Relaxed surfaces of Co4Ga3Ge (R-3m)

Miller indices refer to the conventional cell with roughly a = 4.0 Å, c = 19.8 Å. A slab's termination, or an adsorbate's site, needn't be the most stable one. Unless it was free, the lattice is the bulk crystal's, which may come from another functional.

A (11-20) slab (24 Co, 18 Ga and 6 Ge atoms), relaxed in RPBE:
48
Lattice="7.0948 0 0 -2.2086 6.7369 0 0 0 24.4272" pbc="T T F"
Ga 4.722 1.703 6.793
Ga 0.164 5.034 6.793
Ge 0 0 6.915
Ga 2.443 3.369 6.859
Co 2.345 0.817 7.113
Co 2.542 5.921 7.112
Co 0.033 2.495 7.166
Co 4.853 4.243 7.165
Ga 3.547 0 9.071
Ga 1.278 1.697 9.099
Ge -1.105 3.369 9.086
Ga 3.608 5.04 9.099
Co 5.974 0.855 9.188
Co 3.652 2.54 9.157
Co 1.234 4.196 9.157
Co -1.087 5.881 9.189
Ge 0 0 11.18
Co 2.34 0.828 11.186
Ga 4.714 1.664 11.181
Co 0.013 2.519 11.198
Ga 2.443 3.368 11.174
Co 4.874 4.218 11.198
Ga 0.172 5.073 11.181
Co 2.546 5.909 11.186
Co 5.978 0.849 13.229
Ga 1.276 1.705 13.247
Co 3.65 2.54 13.241
Ge -1.104 3.368 13.248
Co 1.236 4.197 13.241
Ga 3.61 5.032 13.246
Co -1.092 5.887 13.23
Ga 3.547 0 13.254
Co 0.017 2.513 15.239
Co 4.869 4.224 15.239
Ge 0 0 15.341
Co 2.339 0.829 15.27
Ga 4.712 1.672 15.328
Ga 0.174 5.065 15.329
Co 2.548 5.909 15.27
Ga 2.443 3.369 15.357
Co 5.958 0.873 17.261
Co 3.645 2.552 17.314
Co 1.24 4.184 17.315
Co -1.071 5.863 17.262
Ge -1.105 3.368 17.512
Ga 3.547 0 17.568
Ga 1.269 1.665 17.635
Ga 3.618 5.071 17.634

A (11-20) slab with H added as an adsorbate (24 Co, 18 Ga, 6 Ge and 1 H atoms, net moment 0.1 μB), relaxed in RPBE with the first 24 atoms held:
49
Lattice="-2.2086 6.7369 0 -7.0948 0 0 0 0 24.4272" pbc="T T F"
Ga -2.373 1.703 5.542
Ga -6.931 5.035 5.543
Ga -4.652 3.369 5.608
Ge 0 0 5.666
Co -4.75 0.817 5.863
Co -7.062 2.495 5.915
Co -2.241 4.243 5.915
Co -4.553 5.921 5.862
Ga -3.547 0 7.821
Ga -5.817 1.697 7.849
Ge -1.105 3.369 7.836
Ga -3.487 5.04 7.849
Co -1.121 0.855 7.938
Co -3.443 2.54 7.907
Co -5.86 4.196 7.908
Co -8.182 5.881 7.939
Ge 0 0 9.93
Co -4.755 0.828 9.937
Ga -2.38 1.664 9.931
Co -7.082 2.519 9.948
Ga -4.652 3.368 9.924
Co -2.221 4.218 9.948
Ga -6.923 5.073 9.931
Co -4.548 5.908 9.936
Ga -3.548 -0.001 12.003
Co -1.117 0.849 11.981
Ga -5.818 1.706 11.996
Co -3.441 2.538 11.993
Ge -1.104 3.367 11.999
Co -5.863 4.198 11.995
Ga -3.487 5.029 11.996
Co -8.187 5.886 11.98
Co -4.758 0.831 14.028
Co -7.078 2.51 14.001
Co -2.225 4.222 14
Co -4.55 5.906 14.028
Ga -2.366 1.659 14.076
Ga -4.65 3.37 14.092
Ga -6.939 5.076 14.078
Ge -2.21 6.735 14.058
Co -1.071 0.824 16.035
Co -3.411 2.518 16.048
Co -8.246 5.895 16.036
Co -5.896 4.209 16.05
Ga -5.769 1.738 16.307
Ge -1.108 3.364 16.295
Ga -3.531 5 16.319
Ga -5.758 6.732 16.342
H -7.014 0.099 17.058

A (11-20) slab with H added as an adsorbate (24 Co, 18 Ga, 6 Ge and 1 H atoms, net moment 0.8 μB), relaxed in RPBE with the first 24 atoms held:
49
Lattice="-2.2086 6.7369 0 -7.0948 0 0 0 0 24.4272" pbc="T T F"
Ga -2.373 1.703 5.542
Ga -6.931 5.035 5.543
Ga -4.652 3.369 5.608
Ge 0 0 5.666
Co -4.75 0.817 5.863
Co -7.062 2.495 5.915
Co -2.241 4.243 5.915
Co -4.553 5.921 5.862
Ga -3.547 0 7.821
Ga -5.817 1.697 7.849
Ge -1.105 3.369 7.836
Ga -3.487 5.04 7.849
Co -1.121 0.855 7.938
Co -3.443 2.54 7.907
Co -5.86 4.196 7.908
Co -8.182 5.881 7.939
Ge 0 0 9.93
Co -4.755 0.828 9.937
Ga -2.38 1.664 9.931
Co -7.082 2.519 9.948
Ga -4.652 3.368 9.924
Co -2.221 4.218 9.948
Ga -6.923 5.073 9.931
Co -4.548 5.908 9.936
Co -1.115 0.85 11.989
Ga -5.82 1.704 11.996
Co -3.445 2.536 11.989
Ge -8.197 3.366 11.996
Co -5.863 4.194 11.989
Ga -3.488 5.029 11.993
Co -8.189 5.887 11.982
Ga -5.759 6.733 12.001
Co -4.762 0.821 14.018
Co -7.061 2.535 14.007
Co -2.23 4.217 13.98
Co -4.565 5.885 14.022
Ga -2.379 1.663 14.065
Ga -4.644 3.355 14.1
Ga -6.934 5.066 14.081
Ge -2.215 6.733 14.083
Co -1.152 0.847 15.987
Co -8.193 5.849 16.011
Co -3.444 2.526 16.052
Co -5.86 4.148 16.105
Ge -1.107 3.331 16.249
Ga -5.758 6.72 16.292
Ga -5.855 1.647 16.381
Ga -3.497 5.063 16.358
H -5.653 4.353 17.58

A (11-20) slab with Cl added as an adsorbate (1 Cl, 24 Co, 18 Ga and 6 Ge atoms, net moment 0.5 μB), relaxed in RPBE with the first 24 atoms held:
49
Lattice="-2.2086 6.7369 0 -7.0948 0 0 0 0 24.4272" pbc="T T F"
Ga -2.373 1.703 5.542
Ga -6.931 5.035 5.543
Ga -4.652 3.369 5.608
Ge 0 0 5.666
Co -4.75 0.817 5.863
Co -7.062 2.495 5.915
Co -2.241 4.243 5.915
Co -4.553 5.921 5.862
Ga -3.547 0 7.821
Ga -5.817 1.697 7.849
Ge -1.105 3.369 7.836
Ga -3.487 5.04 7.849
Co -1.121 0.855 7.938
Co -3.443 2.54 7.907
Co -5.86 4.196 7.908
Co -8.182 5.881 7.939
Ge 0 0 9.93
Co -4.755 0.828 9.937
Ga -2.38 1.664 9.931
Co -7.082 2.519 9.948
Ga -4.652 3.368 9.924
Co -2.221 4.218 9.948
Ga -6.923 5.073 9.931
Co -4.548 5.908 9.936
Co -1.119 0.855 11.991
Ga -5.821 1.7 11.996
Co -3.448 2.534 11.993
Ge -1.111 3.366 11.999
Co -5.867 4.189 11.995
Ga -3.49 5.026 11.994
Co -8.186 5.879 11.981
Ga -5.757 6.729 12.003
Co -4.753 0.814 14.026
Co -7.086 2.513 14.011
Co -2.242 4.209 14
Co -4.551 5.893 14.032
Ga -2.411 1.679 14.089
Ga -4.661 3.358 14.096
Ga -6.907 5.038 14.091
Ge -2.211 6.733 14.053
Co -1.202 0.861 15.985
Co -8.158 5.816 15.972
Co -3.547 2.558 16.117
Co -5.871 4.024 16.116
Ga -5.926 1.521 16.282
Ge -1.14 3.331 16.269
Ga -3.406 5.164 16.277
Ga -5.789 6.709 16.303
Cl -4.527 3.66 18.08

A (11-20) slab with Cl added as an adsorbate (1 Cl, 24 Co, 18 Ga and 6 Ge atoms, net moment 0.5 μB), relaxed in RPBE with the first 24 atoms held:
49
Lattice="-2.2086 6.7369 0 -7.0948 0 0 0 0 24.4272" pbc="T T F"
Ga -2.373 1.703 5.542
Ga -6.931 5.035 5.543
Ga -4.652 3.369 5.608
Ge 0 0 5.666
Co -4.75 0.817 5.863
Co -7.062 2.495 5.915
Co -2.241 4.243 5.915
Co -4.553 5.921 5.862
Ga -3.547 0 7.821
Ga -5.817 1.697 7.849
Ge -1.105 3.369 7.836
Ga -3.487 5.04 7.849
Co -1.121 0.855 7.938
Co -3.443 2.54 7.907
Co -5.86 4.196 7.908
Co -8.182 5.881 7.939
Ge 0 0 9.93
Co -4.755 0.828 9.937
Ga -2.38 1.664 9.931
Co -7.082 2.519 9.948
Ga -4.652 3.368 9.924
Co -2.221 4.218 9.948
Ga -6.923 5.073 9.931
Co -4.548 5.908 9.936
Ga -3.538 0.002 12.006
Co -1.11 0.857 11.986
Ga -5.814 1.711 11.993
Co -3.433 2.54 11.994
Ge -8.2 3.378 12
Co -5.867 4.201 12
Ga -3.484 5.036 11.997
Co -8.186 5.895 11.983
Co -4.744 0.834 14.025
Co -7.078 2.526 14.006
Co -2.22 4.248 14.011
Co -4.523 5.913 14.05
Ge -7.085 0.014 14.073
Ga -2.349 1.666 14.079
Ga -4.65 3.371 14.068
Ga -6.937 5.093 14.078
Co -3.394 2.549 16.02
Co -5.874 4.254 16.032
Co -0.991 0.932 16.054
Co -8.193 5.963 16.054
Ga -3.534 0.04 16.3
Ga -5.719 1.81 16.277
Ge -8.176 3.407 16.261
Ga -3.557 4.958 16.285
Cl -2.463 6.496 18.036

A (11-20) slab with Cl added as an adsorbate (1 Cl, 24 Co, 18 Ga and 6 Ge atoms, net moment 0.5 μB), relaxed in RPBE with the first 24 atoms held:
49
Lattice="-2.2086 6.7369 0 -7.0948 0 0 0 0 24.4272" pbc="T T F"
Ga -2.373 1.703 5.542
Ga -6.931 5.035 5.543
Ga -4.652 3.369 5.608
Ge 0 0 5.666
Co -4.75 0.817 5.863
Co -7.062 2.495 5.915
Co -2.241 4.243 5.915
Co -4.553 5.921 5.862
Ga -3.547 0 7.821
Ga -5.817 1.697 7.849
Ge -1.105 3.369 7.836
Ga -3.487 5.04 7.849
Co -1.121 0.855 7.938
Co -3.443 2.54 7.907
Co -5.86 4.196 7.908
Co -8.182 5.881 7.939
Ge 0 0 9.93
Co -4.755 0.828 9.937
Ga -2.38 1.664 9.931
Co -7.082 2.519 9.948
Ga -4.652 3.368 9.924
Co -2.221 4.218 9.948
Ga -6.923 5.073 9.931
Co -4.548 5.908 9.936
Ga -3.55 0.008 12.004
Co -1.12 0.854 11.984
Ga -5.814 1.705 11.996
Co -3.437 2.539 11.998
Ge -1.105 3.367 12
Co -5.853 4.198 11.985
Ga -3.48 5.028 11.992
Co -8.193 5.88 11.984
Co -4.754 0.846 14.045
Co -7.071 2.52 13.981
Co -2.238 4.207 14.022
Ga -6.923 5.069 14.046
Co -4.541 5.916 14.003
Ge -0.001 0.005 14.065
Ga -2.391 1.688 14.11
Ga -4.644 3.368 14.102
Co -1.112 0.894 15.997
Co -5.848 4.196 16.012
Co -8.128 5.902 15.971
Co -3.423 2.692 16.135
Ga -5.731 6.72 16.234
Ge -8.164 3.416 16.253
Ga -3.416 5.164 16.346
Ga -5.855 1.623 16.412
Cl -4.294 2.396 18.281
